Relaxed surfaces of Zr2MnMoGe2 (P-4m2)

Miller indices refer to the conventional cell with roughly a = 3.9 Å, c = 7.1 Å. A slab's termination, or an adsorbate's site, needn't be the most stable one. Unless it was free, the lattice is the bulk crystal's, which may come from another functional.

A (001) slab (4 Ge, 2 Mn, 2 Mo and 4 Zr atoms), relaxed in r2SCAN:
12
Lattice="3.8096 0 0 0 3.8096 0 0 0 27.2848" pbc="T T F"
Zr 0 1.905 7.759
Ge 1.905 0 8.116
Mo 1.905 1.905 9.982
Mn 0 0 10.088
Ge 0 1.905 11.866
Zr 1.905 0 12.587
Zr 0 1.905 14.698
Ge 1.905 0 15.419
Mn 0 0 17.198
Mo 1.905 1.905 17.304
Ge 0 1.905 19.171
Zr 1.905 0 19.527

A (110) slab (16 Ge, 8 Mn, 8 Mo and 16 Zr atoms), relaxed in r2SCAN:
48
Lattice="5.3876 0 0 0 14.3978 0 0 0 25.7753" pbc="T T F"
Mn 0 7.199 7.52
Mo 2.694 7.199 8.143
Ge 4.221 5.12 8.54
Ge 1.167 9.277 8.54
Ge 1.384 1.784 8.787
Ge 4.004 12.614 8.787
Zr 4.098 2.422 8.976
Zr 1.493 4.659 8.97
Zr 3.895 9.739 8.97
Zr 1.29 11.976 8.976
Mn 2.694 0 10.105
Mo 0 7.199 10.077
Mo 0 0 10.224
Mn 2.694 7.199 10.398
Zr 1.411 2.567 11.526
Zr 4.07 4.692 11.457
Zr 1.318 9.706 11.457
Zr 3.976 11.831 11.526
Ge 4.112 1.872 11.606
Ge 1.365 5.401 11.592
Ge 4.022 8.997 11.592
Ge 1.276 12.526 11.606
Mo 2.694 0 12.716
Mn 0 0 12.925
Mn 0 7.199 12.855
Mo 2.694 7.199 13.06
Ge 1.365 1.798 14.186
Ge 4.112 5.328 14.173
Ge 1.276 9.07 14.173
Ge 4.022 12.6 14.186
Zr 4.07 2.507 14.322
Zr 1.411 4.632 14.251
Zr 3.976 9.766 14.251
Zr 1.318 11.891 14.322
Mn 2.694 0 15.379
Mo 0 7.199 15.555
Mo 0 0 15.702
Mn 2.694 7.199 15.672
Zr 1.493 2.54 16.807
Zr 4.097 4.777 16.802
Zr 1.291 9.62 16.802
Zr 3.895 11.858 16.807
Ge 1.384 5.414 16.991
Ge 4.004 8.984 16.991
Ge 4.22 2.079 17.238
Ge 1.168 12.319 17.238
Mo 2.694 0 17.632
Mn 0 0 18.258

A (111) slab (20 Ge, 10 Mn, 10 Mo and 20 Zr atoms), relaxed in r2SCAN:
60
Lattice="5.3876 0 0 0 15.3728 0 0 0 26.3376" pbc="T T F"
Ge 1.329 1.268 7.427
Ge 4.023 8.954 7.427
Zr 4.043 1.801 7.899
Zr 1.349 9.487 7.899
Mn 0.006 6.822 8.107
Mn 2.7 14.509 8.107
Mo 2.682 6.808 8.277
Mo 5.376 14.495 8.277
Ge 4.054 4.553 8.476
Ge 1.36 12.24 8.476
Zr 1.349 3.87 8.574
Zr 4.043 11.557 8.574
Ge 4.004 0.315 10.139
Ge 1.31 8.001 10.139
Zr 1.311 0.978 10.266
Zr 4.005 8.664 10.266
Mn 2.691 5.818 10.62
Mo 5.345 5.769 10.589
Mo 2.651 13.456 10.589
Mn 5.385 13.504 10.62
Zr 4.051 3.013 10.982
Zr 1.358 10.699 10.982
Ge 1.364 3.635 11.276
Ge 4.058 11.321 11.276
Ge 4.068 7.02 12.545
Ge 1.374 14.707 12.545
Zr 4.061 0.018 12.836
Zr 1.368 7.704 12.836
Mn 0.034 4.854 13.169
Mo 2.72 4.854 13.169
Mo 0.026 12.541 13.169
Mn 2.728 12.541 13.169
Zr 1.368 2.004 13.502
Zr 4.061 9.69 13.502
Ge 4.068 2.688 13.793
Ge 1.374 10.375 13.793
Ge 1.364 6.073 15.062
Ge 4.058 13.76 15.062
Zr 4.051 6.695 15.356
Zr 1.358 14.382 15.356
Mn 2.691 3.89 15.717
Mo 5.345 3.939 15.748
Mo 2.651 11.626 15.748
Mn 5.385 11.577 15.717
Zr 4.005 1.044 16.071
Zr 1.311 8.73 16.071
Ge 1.31 1.707 16.199
Ge 4.004 9.394 16.199
Zr 1.349 5.838 17.764
Zr 4.043 13.525 17.764
Ge 4.054 5.155 17.861
Ge 1.36 12.842 17.861
Mo 2.682 2.9 18.061
Mo 5.376 10.586 18.061
Mn 0.006 2.886 18.231
Mn 2.7 10.573 18.231
Zr 1.349 0.221 18.438
Zr 4.043 7.908 18.438
Ge 4.023 0.754 18.91
Ge 1.329 8.441 18.91
